Relaxed crystal structures

BaNiP2 (P21/c), relaxed in r2SCAN:
{"group": "P2_1/c", "cell": {"a": 6.289, "b": 5.606, "c": 5.681, "beta": 118.34}, "sites": [["Ba", "2b", 0.5, 0, 0], ["Ni", "2a", 0, 0, 0], ["P", "4e", 0.0625, 0.1303, 0.3979]]}

NiSiP (P21/c), relaxed in r2SCAN:
{"group": "P2_1/c", "cell": {"a": 5.789, "b": 5.692, "c": 5.781, "beta": 122.29}, "sites": [["Ni", "4e", 0.2528, -0.0066, 0.2636], ["Si", "4e", 0.341, 0.366, 0.1781], ["P", "4e", 0.1648, 0.6239, 0.3469]]}

Li2NiP2 (P21/c), relaxed in r2SCAN:
{"group": "P2_1/c", "cell": {"a": 4.253, "b": 5.637, "c": 5.647, "beta": 92.75}, "sites": [["Li", "4e", 0.5393, 0.2011, 0.6586], ["Ni", "2a", 0, 0, 0], ["P", "4e", 0.0574, 0.1368, 0.3658]]}

Na2NiP2 (P21/c), relaxed in r2SCAN:
{"group": "P2_1/c", "cell": {"a": 4.857, "b": 5.769, "c": 5.816, "beta": 91.71}, "sites": [["Na", "4e", 0.5321, 0.2118, 0.6524], ["Ni", "2a", 0, 0, 0], ["P", "4e", 0.0456, 0.1362, 0.3646]]}

MgNiP2 (P21/c), relaxed in r2SCAN:
{"group": "P2_1/c", "cell": {"a": 5.514, "b": 5.568, "c": 5.586, "beta": 128.73}, "sites": [["Mg", "2b", 0.5, 0, 0], ["Ni", "2a", 0, 0, 0], ["P", "4e", 0.0784, 0.1384, 0.4104]]}
